Relaxed structures from a DFT study of the step O-H* + Si(nPr)Cl3 → O-Si(nPr)Cl2* + HCl on amorphous SiO2 with 4.1 OH per nm²

They can include metastable forms, forms that only their symmetry keeps from distorting, and reference structures, such as a clean host or a free molecule. Many lattices were held, and may come from another functional. Learned potentials proposed many of the starting structures, and made any amorphous part.

A slab (3 C, 2 Cl, 18 H, 60 O and 30 Si atoms), relaxed in r2SCAN+rVV10 with the first 34 atoms held:
113
Lattice="12.0481 0 0 -0.1842 12.0409 0 0 0 23" pbc="T T F"
H 6.495 8.504 4.75
H 5.891 4.253 4.939
H 1.397 2.37 4.971
H 11.44 11.547 4.986
O 0.269 11.59 5.368
O 0.771 2.226 5.683
O 8.161 3.645 5.842
H 10.634 4.226 5.962
Si 6.606 3.958 6.186
Si 6.571 8.685 6.199
Si 0.771 0.764 6.404
O 7.192 10.182 6.494
H 2.94 4.14 6.634
Si 9.444 3.98 6.777
O 7.549 7.546 6.842
O 5.076 8.57 6.836
O 5.941 2.668 6.898
O 2.237 0.405 6.96
O 6.488 5.182 7.231
O 9.145 0.083 7.454
O 11.695 0.874 7.534
O 9.067 5.368 7.56
O 3.884 10.753 7.625
O 9.703 2.679 7.701
Si 7.654 6.183 7.718
Si 7.948 10.878 7.75
Si 3.326 0.06 8.096
Si 10.2 1.178 8.051
Si 4.285 9.267 8.062
O 8.806 9.659 8.397
O 2.968 8.441 8.585
O 6.863 11.426 8.851
O 5.329 9.28 9.312
O 2.308 11.819 9.435
Si 3.014 4.294 8.079
O 3.003 5.891 8.213
O 4.471 1.165 8.411
Si 5.366 2.516 8.422
O 4.384 3.75 8.74
O 1.804 3.588 8.9
O 7.323 6.418 9.287
Si 2.849 7.021 9.325
O 6.527 2.619 9.567
O 10.358 1.097 9.652
O 1.406 6.798 10.036
Si 9.199 9.47 9.962
O 10.69 9.992 10.232
O 11.731 3.287 10.309
O 4.135 7.027 10.329
Si 1.301 3.316 10.419
O 9.043 3.184 10.515
O 9.007 7.957 10.463
Si 7.112 11.49 10.455
Si 10.453 2.369 10.659
Si 7.66 7.08 10.717
Si 4.964 8.399 10.66
O 7.976 0.859 10.788
Si 7.614 2.433 10.763
Si 2.012 0.286 10.89
O 8.182 10.358 10.853
O 1.952 1.918 10.963
O 0.336 11.787 11.132
O 6.411 7.998 11.24
O 1.709 4.579 11.387
Si 1.187 6.125 11.503
Si 11.429 10.566 11.547
O 5.868 11.327 11.478
O 3.969 9.259 11.596
O 7.947 6.048 11.921
O 2.768 11.634 12.021
O 10.716 1.825 12.15
O 11.727 6.134 12.117
O 0.235 9.31 12.101
O 7.152 2.757 12.279
O 1.976 7.177 12.474
O 10.352 11.206 12.604
Si 3.376 10.282 12.7
Si 1.176 8.458 13.117
Si 5.96 11.282 13.131
Si 10.302 0.676 13.201
H 8.018 10.402 13.251
Si 8.247 6.462 13.481
O 9.709 7.198 13.5
O 8.768 0.941 13.591
Si 7.4 1.857 13.639
Si 11.2 6.611 13.603
O 2.281 9.514 13.629
O 7.134 10.258 13.609
O 6.244 0.731 13.707
O 4.573 10.687 13.689
H 7.036 8.339 13.887
O 7.113 7.399 14.114
O 0.154 7.774 14.177
Cl 1.282 2.949 14.289
O 8.367 5.112 14.381
O 11.261 0.792 14.491
O 11.108 5.342 14.617
H 11.822 4.691 14.663
H 9.275 4.954 14.698
H 7.56 3.71 14.826
O 7.321 2.767 14.942
H 2.232 0.012 15.15
Si 0.339 1.485 15.413
H 0.163 10.532 15.787
C 1.576 0.256 15.997
H 2.522 9.781 16.294
C 0.763 11.018 16.566
H 2.219 0.739 16.743
Cl 11.443 2.445 16.943
C 1.816 10.047 17.084
H 0.065 11.273 17.372
H 1.356 9.127 17.452
H 2.385 10.492 17.905

A slab (3 C, 2 Cl, 18 H, 60 O and 30 Si atoms), relaxed in rev-vdW-DF2 with the first 34 atoms held:
113
Lattice="12.0481 0 0 -0.1842 12.0409 0 0 0 23" pbc="T T F"
H 6.495 8.504 4.75
H 5.891 4.253 4.939
H 1.397 2.37 4.971
H 11.44 11.547 4.986
O 0.269 11.59 5.368
O 0.771 2.226 5.683
O 8.161 3.645 5.842
H 10.634 4.226 5.962
Si 6.606 3.958 6.186
Si 6.571 8.685 6.199
Si 0.771 0.764 6.404
O 7.192 10.182 6.494
H 2.94 4.14 6.634
Si 9.444 3.98 6.777
O 7.549 7.546 6.842
O 5.076 8.57 6.836
O 5.941 2.668 6.898
O 2.237 0.405 6.96
O 6.488 5.182 7.231
O 9.145 0.083 7.454
O 11.695 0.874 7.534
O 9.067 5.368 7.56
O 3.884 10.753 7.625
O 9.703 2.679 7.701
Si 7.654 6.183 7.718
Si 7.948 10.878 7.75
Si 3.326 0.06 8.096
Si 10.2 1.178 8.051
Si 4.285 9.267 8.062
O 8.806 9.659 8.397
O 2.968 8.441 8.585
O 6.863 11.426 8.851
O 5.329 9.28 9.312
O 2.308 11.819 9.435
Si 2.999 4.291 8.082
O 2.938 5.898 8.202
O 4.476 1.169 8.431
Si 5.368 2.531 8.438
O 4.388 3.781 8.762
O 1.792 3.554 8.901
O 7.315 6.402 9.302
Si 2.827 7.021 9.341
O 6.531 2.637 9.591
O 10.358 1.095 9.668
Si 9.215 9.457 9.968
O 1.379 6.826 10.081
O 10.716 9.991 10.234
O 11.731 3.308 10.338
O 4.14 6.996 10.332
Si 1.312 3.313 10.444
O 9.038 7.93 10.474
Si 7.112 11.483 10.471
O 9.041 3.207 10.558
Si 10.453 2.372 10.691
Si 7.671 7.062 10.742
Si 4.964 8.386 10.669
O 7.978 0.86 10.831
Si 7.606 2.444 10.808
Si 2.036 0.28 10.915
O 8.191 10.343 10.874
O 1.979 1.921 11.007
O 0.351 11.784 11.183
O 6.42 8 11.266
O 1.736 4.581 11.416
O 5.864 11.306 11.507
Si 1.184 6.126 11.553
O 3.946 9.233 11.613
Si 11.431 10.555 11.583
O 7.949 6.03 11.965
O 0.221 9.28 12.147
O 2.811 11.642 12.055
O 10.737 1.829 12.192
O 11.715 6.12 12.179
O 7.127 2.773 12.331
O 1.99 7.162 12.545
O 10.331 11.193 12.64
Si 3.392 10.268 12.74
Si 1.177 8.45 13.186
Si 5.987 11.258 13.173
Si 10.311 0.677 13.253
H 8.072 10.38 13.261
Si 8.224 6.461 13.541
O 9.693 7.217 13.572
O 7.187 10.242 13.649
O 8.775 0.968 13.666
Si 7.383 1.87 13.704
Si 11.188 6.606 13.677
O 2.278 9.528 13.694
O 4.606 10.631 13.743
O 6.235 0.717 13.761
H 7.026 8.355 13.952
O 7.067 7.397 14.165
O 0.155 7.768 14.268
Cl 1.296 2.977 14.413
O 11.296 0.76 14.541
O 8.355 5.105 14.455
H 11.803 4.662 14.733
O 11.082 5.325 14.698
H 9.281 4.952 14.761
H 7.534 3.727 14.91
O 7.264 2.779 15.021
H 2.276 0.007 15.234
Si 0.353 1.464 15.504
H 0.212 10.489 15.853
C 1.609 0.236 16.087
H 2.59 9.759 16.383
C 0.804 10.983 16.645
H 2.243 0.728 16.847
Cl 11.404 2.384 17.047
C 1.867 10.019 17.173
H 1.409 9.086 17.537
H 0.091 11.227 17.453
H 2.428 10.471 18.007

A slab (3 C, 2 Cl, 18 H, 60 O and 30 Si atoms), relaxed in PBEsol with the first 34 atoms held:
113
Lattice="12.0481 0 0 -0.1842 12.0409 0 0 0 23" pbc="T T F"
H 6.495 8.504 4.75
H 5.891 4.253 4.939
H 1.397 2.37 4.971
H 11.44 11.547 4.986
O 0.269 11.59 5.368
O 0.771 2.226 5.683
O 8.161 3.645 5.842
H 10.634 4.226 5.962
Si 6.606 3.958 6.186
Si 6.571 8.685 6.199
Si 0.771 0.764 6.404
O 7.192 10.182 6.494
H 2.94 4.14 6.634
Si 9.444 3.98 6.777
O 7.549 7.546 6.842
O 5.076 8.57 6.836
O 5.941 2.668 6.898
O 2.237 0.405 6.96
O 6.488 5.182 7.231
O 9.145 0.083 7.454
O 11.695 0.874 7.534
O 9.067 5.368 7.56
O 3.884 10.753 7.625
O 9.703 2.679 7.701
Si 7.654 6.183 7.718
Si 7.948 10.878 7.75
Si 3.326 0.06 8.096
Si 10.2 1.178 8.051
Si 4.285 9.267 8.062
O 8.806 9.659 8.397
O 2.968 8.441 8.585
O 6.863 11.426 8.851
O 5.329 9.28 9.312
O 2.308 11.819 9.435
Si 3.008 4.292 8.092
O 2.965 5.898 8.206
O 4.474 1.169 8.414
Si 5.369 2.526 8.431
O 4.395 3.773 8.763
O 1.802 3.573 8.92
O 7.321 6.4 9.3
Si 2.838 7.021 9.343
O 6.533 2.617 9.579
O 10.367 1.09 9.662
Si 9.202 9.461 9.97
O 1.392 6.806 10.075
O 11.733 3.3 10.337
O 4.136 7.008 10.342
O 10.702 9.98 10.25
O 9.048 3.195 10.545
Si 1.309 3.313 10.452
O 9.027 7.935 10.464
Si 7.113 11.483 10.467
Si 10.458 2.362 10.683
Si 7.664 7.071 10.735
Si 4.961 8.394 10.666
O 7.998 0.85 10.81
Si 7.617 2.428 10.786
Si 2.023 0.278 10.907
O 8.178 10.338 10.88
O 1.965 1.915 11.007
O 0.34 11.778 11.154
O 6.414 7.999 11.255
O 1.727 4.573 11.432
O 5.863 11.335 11.502
Si 1.196 6.123 11.552
O 3.966 9.246 11.621
Si 11.432 10.554 11.582
O 7.946 6.05 11.963
O 2.788 11.631 12.044
O 0.234 9.292 12.145
O 10.744 1.822 12.183
O 11.732 6.122 12.179
O 7.13 2.76 12.299
O 2.003 7.167 12.53
O 10.35 11.195 12.648
Si 3.389 10.276 12.736
Si 10.316 0.677 13.245
Si 1.188 8.45 13.171
H 8.041 10.399 13.23
Si 5.976 11.286 13.164
Si 8.237 6.502 13.527
O 9.71 7.244 13.536
O 8.777 0.955 13.638
O 7.162 10.252 13.633
Si 7.401 1.877 13.677
Si 11.195 6.621 13.663
O 2.292 9.518 13.69
O 4.591 10.676 13.737
O 6.246 0.736 13.767
H 7.06 8.42 13.923
O 7.104 7.46 14.149
O 0.171 7.77 14.256
O 11.285 0.773 14.542
O 8.369 5.157 14.454
H 9.312 5.025 14.741
O 11.046 5.361 14.697
Cl 1.168 3.068 14.774
H 7.611 3.775 14.818
H 11.751 4.678 14.776
O 7.327 2.825 14.963
H 2.055 0.074 15.668
Si 0.12 1.514 15.683
H -0.059 10.609 16.353
C 1.335 0.364 16.459
H 2.3 9.908 16.926
Cl 10.906 2.372 17.041
C 0.531 11.164 17.105
H 1.918 0.946 17.2
C 1.591 10.248 17.701
H 11.863 11.472 17.889
H 1.137 9.353 18.16
H 2.174 10.768 18.48
